Relaxed structures from a DFT study of an O vacancy near the interface of amorphous Al2O3 on amorphous InGa3Zn2O8

They can include metastable forms and reference structures, such as a clean host or a free molecule. Learned potentials proposed many of the starting structures, and made any amorphous part.

A reaction's end (Al52Ga30HIn10O157Zn20, charge +1), relaxed in r2SCAN:
270
Lattice="11 0 0 0 11 0 0 0 25.3497" pbc="T T T"
Ga 8.362 3.905 0.238
O 7.86 9.38 0.213
O 0.286 9.905 0.275
In 2.509 3.891 0.421
O 5.565 7.174 0.608
Zn 7.567 0.341 0.708
Zn 3.616 0.664 0.673
Ga 9.578 9.094 0.929
Ga 5.527 5.234 0.98
Ga 3.429 7.334 1.003
O 3.67 5.461 1.149
O 8.923 5.485 1.125
O 5.779 3.208 1.204
O 1.509 7.724 1.191
In 10.972 6.187 1.262
O 8.989 2.834 1.619
O 3 2.281 1.662
Zn 10.931 2.863 1.709
O 3.295 10.082 1.706
O 0.364 0.983 1.767
Zn 1.437 9.711 1.905
O 8.979 10.565 2.12
O 6.262 0.361 2.165
O 0.779 4.463 2.324
O 9.855 7.798 2.323
Ga 6.028 2.103 2.616
O 5.993 5.538 2.798
Zn 8.28 6.406 2.756
O 3.934 7.806 2.773
O 7.233 8.013 3.038
Ga 10.279 0.377 3.166
Zn 8.698 3.673 3.293
Ga 2.821 2.012 3.447
Ga 5.615 7.308 3.382
Ga 3.845 9.854 3.437
In 7.278 10.023 3.459
O 0.37 9.83 3.597
O 4.641 2.547 3.861
O 7.275 2.454 3.931
Zn 4.767 4.584 3.907
O 0.932 6.715 3.857
Ga 10.696 8.072 3.962
O 2.856 0.336 4.105
Ga 1.263 4.808 4.078
O 10.004 1.871 4.274
O 8.704 5.254 4.296
Zn 2.773 7.138 4.316
O 5.413 9.743 4.381
O 1.757 2.949 4.572
O 3.101 5.223 4.672
O 8.665 10.685 4.907
O 2.947 8.911 5.027
Zn 1.601 10.35 5.128
Ga 8.303 1.526 5.206
O 5.169 7.224 5.192
Ga 5.48 2.453 5.564
O 5.898 4.264 5.613
O 10.021 8.001 5.636
O 0.515 4.699 5.822
Zn 10.695 2.908 5.872
Ga 4.605 8.855 5.984
O 6.643 1.138 6.097
In 7.804 5 6.211
Zn 4.792 5.846 6.419
O 8.744 2.872 6.491
In 2.432 3.859 6.536
Zn 10.747 6.331 6.596
O 4.042 2.437 6.736
In 9.121 9.582 6.688
O 0.553 10.298 6.687
O 4.526 10.453 6.992
O 7.087 9.17 7.205
O 0.95 2.455 7.44
Ga 6.306 10.815 7.387
O 9.189 5.74 7.488
O 1.337 7.06 7.466
O 3.627 5.09 7.749
O 6.31 6.006 7.653
Zn 1.502 0.582 7.775
O 4.21 8.053 7.794
Ga 0.854 8.75 7.773
O 8.857 0.264 8.066
Ga 4.441 1.927 8.452
In 8.038 2.223 8.475
O 10.113 8.868 8.479
O 6.126 1.176 8.694
Zn 2.889 6.71 8.697
Ga 3.856 9.795 8.681
In 6.182 7.826 8.774
O 3.146 0.749 8.907
O 2.021 9.551 8.901
Ga 5.458 4.832 8.955
O 7.133 3.999 9.102
Ga 0.373 2.742 9.215
Zn 8.781 5.133 9.255
O 9.65 3.223 9.522
O 5.49 9.712 9.623
O 0.253 0.878 9.71
O 4.51 3.3 9.667
O 1.631 3.958 9.807
Ga 9.598 10.925 9.769
Ga 9.509 7.909 9.92
O 4.865 6.304 9.963
O 7.786 7.317 9.98
Zn 1.91 0.062 10.381
O 10.08 6.235 10.363
Zn 6.298 0.245 10.565
O 8.213 0.993 10.556
O 2.131 6.945 10.614
Ga 3.091 3.352 10.824
O 9.809 9.476 10.988
In 0.776 5.418 11.155
O 3.001 9.823 11.327
O 2.457 1.769 11.541
In 9.137 2.584 11.649
Zn 7.851 6.307 11.735
Ga 4.443 6.369 11.762
Ga 2.21 8.306 11.893
O 10.999 3.528 11.975
O 3.531 4.682 12.046
O 5.325 1.033 12.06
O 8.235 4.463 12.154
O 6.088 6.893 12.418
Zn 3.682 0.18 12.533
O 10.302 1.096 12.828
Ga 1.083 1.57 12.816
Ga 9.865 9.1 12.834
O 3.503 7.478 12.975
O 8.514 7.831 12.969
O 0.65 8.333 12.996
O 0.649 5.643 13.28
Ga 6.19 1.87 13.41
O 1.974 0.081 13.518
Ga 6.751 8.24 13.534
O 8.038 2.121 13.625
O 5.997 3.683 13.669
Al 0.072 4.055 13.687
Zn 4.12 4.138 13.77
Al 7.833 4.091 13.836
O 6.577 10.035 13.778
O 1.298 2.855 14.088
Al 0.73 7.057 14.27
O 9.735 10.026 14.417
Ga 9.462 0.946 14.577
O 9.566 4.04 14.603
O 7.515 5.604 14.806
Al 3.762 7.503 14.804
O 4.226 5.709 15.019
O 5.537 1.367 15.127
O 5.787 7.622 15.094
O 3.378 9.301 15.097
Al 2.018 10.481 15.15
O 2.115 6.796 15.276
O 10.363 7.288 15.324
Al 6.499 10.847 15.313
O 3.322 3.427 15.511
Al 5.896 5.8 15.632
Al 8.807 6.495 15.723
O 8.103 0.363 15.9
O 10.568 1.898 15.908
Al 1.492 2.507 15.859
Al 2.584 5.128 15.883
Al 9.978 9.005 15.917
O 2.339 0.951 16.062
O 0.887 4.279 16.137
O 8.305 8.221 16.092
O 0.693 9.675 16.065
Al 4.826 2.7 16.183
Al 9.892 3.58 16.392
O 5.859 4.135 16.489
O 5.774 9.813 16.524
Al 6.63 8.229 16.738
Al 4.101 9.374 16.726
O 8.17 2.878 16.939
O 9.047 5.194 16.941
O 4.131 7.669 17.043
O 6.73 6.401 17.191
Al 7.385 4.416 17.36
Al 8.082 1.217 17.454
O 2.723 5.311 17.628
O 4.405 1.954 17.689
O 2.965 10.191 17.685
O 1.639 2.53 17.825
Al 1.185 9.635 17.803
Al 2.786 1.023 17.947
Al 2.939 6.987 18.134
O 10.387 3.465 18.222
Al 1.255 4.349 18.22
O 1.484 7.963 18.238
O 10.272 9.129 18.175
O 6.641 0.622 18.29
O 9.429 0.806 18.524
O 6.987 8.573 18.479
O 0.989 0.221 18.619
Al 0.004 1.805 18.562
O 0.211 5.752 18.569
Al 7.35 6.837 18.922
Al 9.569 5.067 18.951
Al 10.833 7.451 18.957
O 7.582 4.8 19.085
O 9.083 6.87 19.103
Al 5.266 1.544 19.225
Al 6.556 10.114 19.359
Al 9.392 10.209 19.387
O 3.579 0.879 19.698
O 4.917 9.366 19.748
O 3.544 6.813 19.779
O 1.934 4.262 20.038
O 6.067 2.921 20.132
O 6.07 6.481 20.118
O 0.523 1.897 20.288
Al 0.986 0.145 20.486
Al 6.238 4.709 20.514
O 6.027 0.463 20.621
Al 4.92 7.782 20.58
O 2.109 9.717 20.562
O 9.884 4.718 20.676
O 0.253 7.499 20.689
Al 3.787 10.382 20.692
Al 3.009 5.472 20.786
O 10.396 10.383 20.827
Al 1.378 3.058 21.225
O 4.449 4.593 21.354
Al 6.727 1.87 21.483
Al 0.138 5.828 21.538
Al 1.778 8.146 21.536
O 6.541 8.574 21.634
Al 7.876 9.79 21.734
O 1.914 6.276 21.916
O 3.7 8.307 21.857
O 8.39 2.396 21.969
O 7.277 4.883 22.026
Al 8.976 4.243 22.145
O 2.758 2.452 22.231
O 1.111 0.364 22.274
H 6.722 7.919 22.326
O 0.515 4.013 22.404
O 4.033 10.962 22.445
Al 4.213 3.38 22.631
Al 10.719 10.197 22.647
O 9.191 9.091 22.724
O 7.27 0.161 22.843
O 5.72 2.464 22.831
O 9.86 6.035 22.776
Al 2.58 0.832 23.029
O 0.896 8.819 23.047
O 5.145 6.502 23.206
Al 6.643 5.739 23.447
Al 8.59 1.463 23.494
Al 9.33 7.495 23.539
Al 4.262 7.952 23.48
Al 5.506 10.865 23.49
O 10.058 0.52 23.903
O 9.332 3.737 23.947
O 7.624 7.152 23.957
Al 0.099 3.984 24.082
O 5.481 9.176 24.068
O 4.107 3.518 24.393
O 2.951 8.009 24.629
O 2.174 0.564 24.687
Al 5.755 2.626 24.765
O 6.677 4.592 24.823
Al 1.12 8.386 24.796
O 5.184 0.887 24.885
O 7.585 1.957 24.881
O 0.966 5.193 25.004
O 10.323 7.715 24.992
Al 6.645 8.227 25.045
O 0.591 2.617 25.096
Al 0.472 0.767 25.25

A reaction's end (Al52Ga30HIn10O157Zn20, charge +1), relaxed in HSE06:
270
Lattice="11 0 0 0 11 0 0 0 25.3497" pbc="T T T"
Ga 8.353 3.979 0.222
O 7.877 9.4 0.198
O 0.266 9.912 0.275
In 2.533 3.923 0.372
O 5.537 7.292 0.559
Zn 7.545 0.349 0.707
Zn 3.524 0.689 0.672
Ga 5.529 5.299 0.94
Ga 3.479 7.415 0.927
Ga 9.585 9.102 0.932
O 3.685 5.526 1.006
O 8.931 5.548 1.093
O 1.555 7.732 1.098
O 5.774 3.245 1.22
In 10.994 6.215 1.238
O 8.986 2.903 1.586
O 0.327 1.009 1.736
O 2.963 2.338 1.654
Zn 10.937 2.9 1.651
O 3.27 10.114 1.729
Zn 1.423 9.707 1.891
O 8.975 10.568 2.126
O 6.284 0.39 2.193
O 0.743 4.504 2.327
O 9.884 7.819 2.32
Ga 6.042 2.131 2.627
O 5.964 5.602 2.748
O 3.943 7.829 2.728
Zn 8.291 6.427 2.753
O 7.239 8.041 3.017
Ga 10.275 0.408 3.146
Zn 8.717 3.669 3.299
Ga 2.829 2.051 3.448
Ga 5.613 7.367 3.38
Ga 3.841 9.891 3.445
In 7.287 10.038 3.468
O 0.367 9.862 3.589
O 0.935 6.754 3.84
O 7.284 2.473 3.934
O 4.648 2.578 3.851
Zn 4.792 4.625 3.905
Ga 10.699 8.103 3.969
O 2.869 0.378 4.112
Ga 1.262 4.839 4.068
Zn 2.787 7.155 4.25
O 9.988 1.877 4.276
O 8.666 5.263 4.289
O 5.419 9.708 4.354
O 1.762 2.981 4.567
O 3.098 5.245 4.627
O 8.636 10.695 4.933
O 2.953 8.927 4.993
Zn 1.607 10.363 5.119
Ga 8.287 1.533 5.215
O 5.154 7.219 5.18
Ga 5.459 2.474 5.567
O 5.892 4.28 5.606
O 10.014 8.037 5.636
O 0.508 4.722 5.802
Zn 10.67 2.939 5.892
Ga 4.59 8.844 5.976
O 6.612 1.148 6.078
In 7.79 4.997 6.204
Zn 4.779 5.861 6.445
O 8.723 2.87 6.5
In 2.413 3.871 6.522
Zn 10.737 6.351 6.601
O 4.034 2.461 6.74
In 9.105 9.592 6.706
O 0.588 10.309 6.7
O 4.522 10.441 6.973
O 7.086 9.186 7.225
Ga 6.29 10.825 7.372
O 0.941 2.492 7.453
O 9.172 5.729 7.464
O 1.296 7.089 7.5
O 3.573 5.103 7.729
O 6.293 5.999 7.672
Zn 1.482 0.616 7.794
O 4.211 8.047 7.78
Ga 0.844 8.782 7.806
O 8.867 0.279 8.07
Ga 4.435 1.938 8.451
In 8.044 2.219 8.501
O 10.098 8.901 8.505
O 6.121 1.179 8.682
Zn 2.855 6.705 8.71
Ga 3.856 9.79 8.66
In 6.171 7.826 8.785
O 3.151 0.746 8.89
O 2.039 9.535 8.93
Ga 5.473 4.836 8.992
O 7.136 3.992 9.105
Ga 0.372 2.748 9.239
Zn 8.792 5.129 9.242
O 9.65 3.217 9.532
O 5.478 9.712 9.61
O 0.269 0.872 9.695
O 4.487 3.312 9.657
Ga 9.612 10.92 9.771
O 1.618 3.957 9.854
Ga 9.489 7.92 9.941
O 4.861 6.301 9.981
O 7.775 7.31 9.979
Zn 1.946 0.064 10.391
O 10.076 6.246 10.354
Zn 6.299 0.242 10.564
O 8.229 0.993 10.555
O 2.124 6.918 10.654
Ga 3.086 3.349 10.848
O 9.794 9.476 11.011
In 0.742 5.418 11.181
O 2.983 9.8 11.367
O 2.451 1.758 11.556
In 9.142 2.565 11.679
Zn 7.839 6.294 11.758
Ga 4.437 6.357 11.786
Ga 2.209 8.279 11.932
O 10.974 3.533 11.987
O 5.343 1.007 12.079
O 3.571 4.656 12.065
O 8.227 4.439 12.171
O 6.08 6.882 12.435
Zn 3.714 0.126 12.564
O 10.326 1.089 12.863
Ga 1.112 1.532 12.864
Ga 9.861 9.075 12.862
O 3.503 7.455 13.011
O 8.503 7.822 12.975
O 0.638 8.301 13.018
O 0.634 5.622 13.299
Ga 6.205 1.833 13.438
O 2.017 0.066 13.562
O 8.049 2.086 13.63
Ga 6.746 8.212 13.567
O 6.014 3.642 13.698
Al 0.062 4.032 13.699
Zn 4.146 4.121 13.796
O 6.559 10.004 13.798
Al 7.836 4.063 13.851
O 1.302 2.852 14.099
Al 0.726 7.029 14.297
O 9.727 10 14.446
Ga 9.46 0.919 14.604
O 9.564 4.003 14.623
O 7.52 5.572 14.824
Al 3.766 7.48 14.856
O 4.231 5.684 15.047
O 5.533 1.331 15.14
O 5.799 7.584 15.124
O 3.411 9.277 15.139
Al 2.059 10.456 15.191
O 2.114 6.758 15.292
O 10.353 7.249 15.345
Al 6.488 10.805 15.334
O 3.332 3.401 15.528
Al 5.903 5.768 15.652
Al 8.793 6.464 15.761
O 8.08 0.348 15.915
O 10.575 1.878 15.917
Al 1.491 2.494 15.868
Al 2.598 5.1 15.906
Al 9.987 8.964 15.94
O 0.715 9.629 16.048
O 2.337 0.948 16.076
O 8.306 8.189 16.113
Al 4.827 2.663 16.202
O 0.911 4.25 16.17
Al 9.866 3.53 16.41
O 5.855 4.099 16.505
O 5.783 9.77 16.543
Al 6.641 8.195 16.773
Al 4.121 9.338 16.791
O 8.152 2.838 16.965
O 9.047 5.146 16.955
O 4.11 7.623 17.044
O 6.753 6.346 17.201
Al 7.379 4.384 17.374
Al 8.017 1.174 17.486
O 2.728 5.279 17.65
O 4.419 1.898 17.702
O 2.925 10.181 17.651
Al 1.198 9.589 17.779
Al 2.798 1.003 17.948
O 1.64 2.489 17.851
O 10.27 9.062 18.079
O 10.392 3.438 18.226
Al 1.256 4.319 18.213
Al 2.944 6.949 18.166
O 1.487 7.931 18.268
O 6.646 0.535 18.383
O 9.441 0.81 18.466
Al 0.01 1.782 18.538
O 6.941 8.489 18.511
O 0.912 0.147 18.629
O 0.211 5.71 18.577
Al 9.566 5.027 18.948
Al 10.831 7.396 18.949
Al 7.348 6.788 18.95
O 7.586 4.745 19.101
O 9.086 6.825 19.088
Al 5.266 1.429 19.235
Al 9.547 10.226 19.246
O 4.746 9.336 19.572
Al 6.494 9.916 19.583
O 3.545 0.828 19.701
O 3.567 6.77 19.798
H 8.136 10.081 19.958
O 6.058 2.854 20.144
O 1.937 4.254 20.057
O 6.057 6.402 20.121
O 0.512 1.868 20.275
Al 0.935 0.113 20.493
Al 6.231 4.649 20.508
Al 4.985 7.802 20.523
O 2.037 9.694 20.577
O 5.966 0.389 20.68
O 9.867 4.692 20.684
O 0.229 7.45 20.685
Al 3.728 10.296 20.68
Al 3.031 5.45 20.818
O 10.357 10.314 20.788
Al 1.359 3.038 21.206
O 6.54 8.77 21.171
Al 6.749 1.793 21.434
O 4.449 4.518 21.395
Al 0.145 5.786 21.529
Al 1.739 8.126 21.517
O 3.724 8.379 21.779
O 1.921 6.282 21.921
O 8.355 2.389 21.972
O 7.241 4.842 22.045
Al 8.947 4.23 22.141
O 2.701 2.404 22.24
O 0.992 0.341 22.281
O 0.522 4.009 22.39
Al 7.369 9.403 22.53
O 3.924 10.936 22.459
Al 4.197 3.26 22.606
Al 10.592 10.168 22.606
O 5.624 2.178 22.812
O 9.871 5.991 22.79
O 9.092 9.055 22.808
O 7.263 0.178 22.906
Al 2.469 0.786 23.013
O 0.818 8.796 23.022
O 5.118 6.571 23.191
Al 5.446 0.205 23.363
Al 6.613 5.807 23.393
Al 4.329 8.075 23.383
Al 8.555 1.479 23.504
Al 9.374 7.45 23.556
O 5.789 9.255 23.754
O 9.992 0.509 23.921
O 9.313 3.718 23.936
O 7.634 7.19 23.928
Al 0.082 3.982 24.059
O 4.141 3.475 24.36
O 3.048 8.218 24.581
O 2.112 0.548 24.679
Al 5.725 2.604 24.848
O 6.664 4.682 24.819
Al 1.141 8.445 24.762
O 7.531 1.987 24.88
O 5.14 0.874 24.958
O 0.962 5.168 24.997
O 10.344 7.714 25.003
Al 6.678 8.251 25.032
O 0.572 2.613 25.058
Al 0.413 0.772 25.227

A reaction's end (Al52Ga30HIn10O157Zn20, charge +1), relaxed in HSE06:
270
Lattice="11 0 0 0 11 0 0 0 25.3497" pbc="T T T"
Ga 8.33 3.979 0.232
O 7.857 9.397 0.196
O 0.237 9.896 0.282
In 2.511 3.909 0.374
O 5.506 7.28 0.598
Zn 7.556 0.352 0.735
Zn 3.461 0.669 0.677
Ga 9.566 9.088 0.937
Ga 5.504 5.285 0.958
O 3.66 5.51 1.017
Ga 3.446 7.402 0.953
O 8.918 5.54 1.099
O 1.526 7.719 1.113
O 5.749 3.233 1.228
In 10.977 6.2 1.246
O 8.963 2.886 1.58
Zn 10.92 2.88 1.649
O 0.304 0.99 1.732
O 2.932 2.322 1.659
O 3.242 10.091 1.734
Zn 1.395 9.69 1.899
O 8.956 10.556 2.13
O 6.277 0.382 2.206
O 0.716 4.487 2.331
O 9.861 7.81 2.328
Ga 6.027 2.122 2.635
O 5.947 5.593 2.763
Zn 8.273 6.421 2.759
O 3.916 7.815 2.752
O 7.217 8.034 3.013
Ga 10.258 0.396 3.151
Zn 8.712 3.657 3.298
Ga 5.593 7.358 3.395
Ga 3.821 9.87 3.45
Ga 2.816 2.042 3.455
In 7.272 10.028 3.484
O 0.351 9.853 3.597
O 0.918 6.746 3.844
O 7.271 2.474 3.938
O 4.634 2.573 3.857
Zn 4.777 4.619 3.92
Ga 10.682 8.094 3.974
O 2.86 0.366 4.112
Ga 1.242 4.828 4.068
O 9.975 1.879 4.267
O 8.664 5.255 4.284
Zn 2.766 7.144 4.283
O 5.401 9.687 4.356
O 1.741 2.967 4.57
O 3.077 5.23 4.623
O 8.639 10.694 4.926
O 2.939 8.919 5.013
Zn 1.595 10.359 5.121
Ga 8.279 1.531 5.214
O 5.142 7.207 5.198
Ga 5.462 2.469 5.566
O 5.896 4.276 5.612
O 10.002 8.037 5.641
O 0.493 4.718 5.801
Zn 10.675 2.926 5.888
Ga 4.581 8.838 5.988
O 6.607 1.132 6.068
In 7.799 4.991 6.201
O 8.722 2.869 6.496
In 2.406 3.875 6.518
Zn 4.791 5.843 6.469
Zn 10.738 6.355 6.601
O 4.035 2.467 6.736
In 9.114 9.603 6.711
O 0.577 10.32 6.701
O 4.527 10.439 6.976
O 7.097 9.188 7.228
O 0.95 2.487 7.447
Ga 6.293 10.824 7.384
O 9.172 5.734 7.461
O 1.294 7.106 7.493
O 3.542 5.117 7.717
O 6.306 5.987 7.69
Zn 1.497 0.614 7.798
O 4.222 8.053 7.802
Ga 0.846 8.796 7.809
O 8.881 0.286 8.072
Ga 4.45 1.958 8.445
In 8.07 2.226 8.503
O 10.106 8.921 8.514
O 6.138 1.201 8.674
Zn 2.86 6.714 8.69
Ga 3.869 9.803 8.673
In 6.186 7.832 8.79
O 3.173 0.763 8.891
O 2.045 9.563 8.92
Ga 5.541 4.842 9.043
O 7.186 3.996 9.149
Ga 0.406 2.756 9.238
Zn 8.835 5.143 9.249
O 9.684 3.231 9.516
O 5.508 9.737 9.599
O 0.292 0.882 9.696
O 4.519 3.33 9.653
O 1.657 3.968 9.835
Ga 9.633 10.933 9.775
O 4.912 6.307 10.003
O 7.792 7.319 9.988
Ga 9.502 7.939 9.95
O 10.125 6.273 10.327
Zn 1.975 0.09 10.395
O 8.254 1.02 10.548
Zn 6.326 0.271 10.559
O 2.188 6.94 10.646
Ga 3.114 3.365 10.844
O 9.795 9.491 11.021
In 0.789 5.449 11.152
O 3.025 9.817 11.349
O 2.489 1.771 11.549
In 9.171 2.613 11.652
Zn 7.822 6.319 11.763
Ga 4.436 6.378 11.795
O 0.003 3.584 11.949
Ga 2.236 8.307 11.926
O 5.386 1.017 12.091
O 8.229 4.47 12.149
O 3.59 4.668 12.066
O 6.076 6.905 12.462
Zn 3.77 0.116 12.572
O 10.373 1.111 12.811
Ga 1.163 1.525 12.86
Ga 9.874 9.081 12.872
O 3.509 7.483 13.025
O 8.504 7.839 12.99
O 0.66 8.327 12.993
O 0.732 5.658 13.273
Ga 6.244 1.853 13.452
O 2.066 0.064 13.564
O 8.095 2.126 13.598
Ga 6.748 8.229 13.592
O 6.038 3.661 13.696
Al 0.13 4.073 13.651
Zn 4.164 4.124 13.797
Al 7.877 4.089 13.841
O 6.54 10.011 13.835
O 1.34 2.865 14.07
Al 0.754 7.064 14.282
O 9.764 10.026 14.442
Ga 9.512 0.947 14.533
O 9.628 4.11 14.549
O 7.532 5.586 14.822
Al 3.778 7.503 14.875
O 4.228 5.698 15.04
O 5.551 1.345 15.149
O 5.8 7.601 15.156
O 3.465 9.305 15.158
Al 2.092 10.461 15.202
O 2.121 6.796 15.311
O 10.363 7.308 15.299
Al 6.504 10.82 15.367
O 3.327 3.418 15.533
Al 5.901 5.76 15.635
Al 8.817 6.515 15.721
O 8.121 0.395 15.835
O 10.586 1.926 15.864
Al 1.513 2.511 15.851
Al 2.594 5.124 15.9
Al 10.003 9.003 15.975
O 0.745 9.641 16.047
O 2.338 0.957 16.08
O 0.891 4.28 16.117
O 8.305 8.217 16.129
Al 4.823 2.668 16.21
Al 9.986 3.676 16.328
O 5.859 4.09 16.495
O 5.837 9.812 16.639
O 8.269 3.01 16.7
Al 6.647 8.173 16.809
Al 4.156 9.35 16.821
O 9.127 5.255 16.943
O 4.108 7.633 17.065
O 6.763 6.3 17.174
Al 8.271 1.393 17.257
Al 7.424 4.451 17.29
O 2.704 5.292 17.644
O 4.372 1.9 17.698
O 2.946 10.174 17.674
O 1.64 2.531 17.828
Al 1.177 9.609 17.793
Al 2.758 0.995 17.961
O 10.256 9.109 18.067
O 6.795 1.151 18.217
O 10.405 3.477 18.199
Al 2.917 6.962 18.17
Al 1.26 4.337 18.258
O 1.468 7.952 18.29
O 9.49 0.852 18.393
Al 0.028 1.812 18.524
O 0.987 0.205 18.602
O 0.23 5.737 18.642
O 6.827 8.327 18.562
H 7.238 0.524 18.844
Al 9.575 5.042 18.941
Al 7.322 6.672 18.964
Al 10.792 7.441 18.969
O 7.589 4.714 19.055
O 9.061 6.822 19.114
Al 5.224 1.523 19.233
Al 9.238 10.227 19.253
O 3.554 0.844 19.71
O 4.788 9.288 19.677
O 3.526 6.734 19.806
Al 6.639 9.662 19.783
O 1.934 4.213 20.066
O 5.982 2.868 20.233
O 6.018 6.338 20.152
O 0.472 1.868 20.268
Al 0.844 0.091 20.454
O 6.06 0.383 20.477
Al 6.178 4.621 20.571
Al 4.92 7.723 20.565
O 2.003 9.693 20.569
Al 3.696 10.296 20.638
O 9.832 4.688 20.685
O 0.178 7.477 20.713
O 10.249 10.33 20.745
Al 2.983 5.428 20.842
Al 1.328 3.011 21.218
O 6.557 8.656 21.301
Al 6.731 1.728 21.443
O 4.398 4.519 21.452
Al 0.09 5.794 21.522
Al 1.706 8.119 21.53
O 3.657 8.307 21.815
O 1.856 6.258 21.918
O 8.32 2.375 21.971
Al 8.925 4.21 22.143
O 7.219 4.83 22.077
O 0.943 0.32 22.248
O 2.668 2.369 22.25
O 0.476 3.979 22.39
O 3.924 10.905 22.426
Al 4.167 3.218 22.617
Al 7.358 9.363 22.644
Al 10.547 10.157 22.573
O 5.579 2.114 22.813
O 9.83 5.964 22.809
O 9.088 9.045 22.847
O 7.203 0.161 22.876
Al 2.435 0.732 22.979
O 0.795 8.797 23.029
O 5.099 6.561 23.233
Al 5.405 0.177 23.405
Al 6.599 5.809 23.416
Al 4.293 8.056 23.412
Al 8.542 1.505 23.516
Al 9.359 7.433 23.574
O 5.745 9.249 23.811
O 9.959 0.507 23.922
O 9.285 3.664 23.944
O 7.606 7.213 23.943
Al 0.059 3.954 24.061
O 4.125 3.452 24.37
O 3.017 8.206 24.607
O 2.079 0.503 24.65
O 6.658 4.695 24.846
Al 1.115 8.439 24.768
O 7.485 1.96 24.883
Al 5.685 2.566 24.872
O 5.088 0.851 24.988
O 0.935 5.144 25
O 10.329 7.692 25.016
O 0.562 2.59 25.06
Al 6.642 8.242 25.081
Al 0.386 0.749 25.217
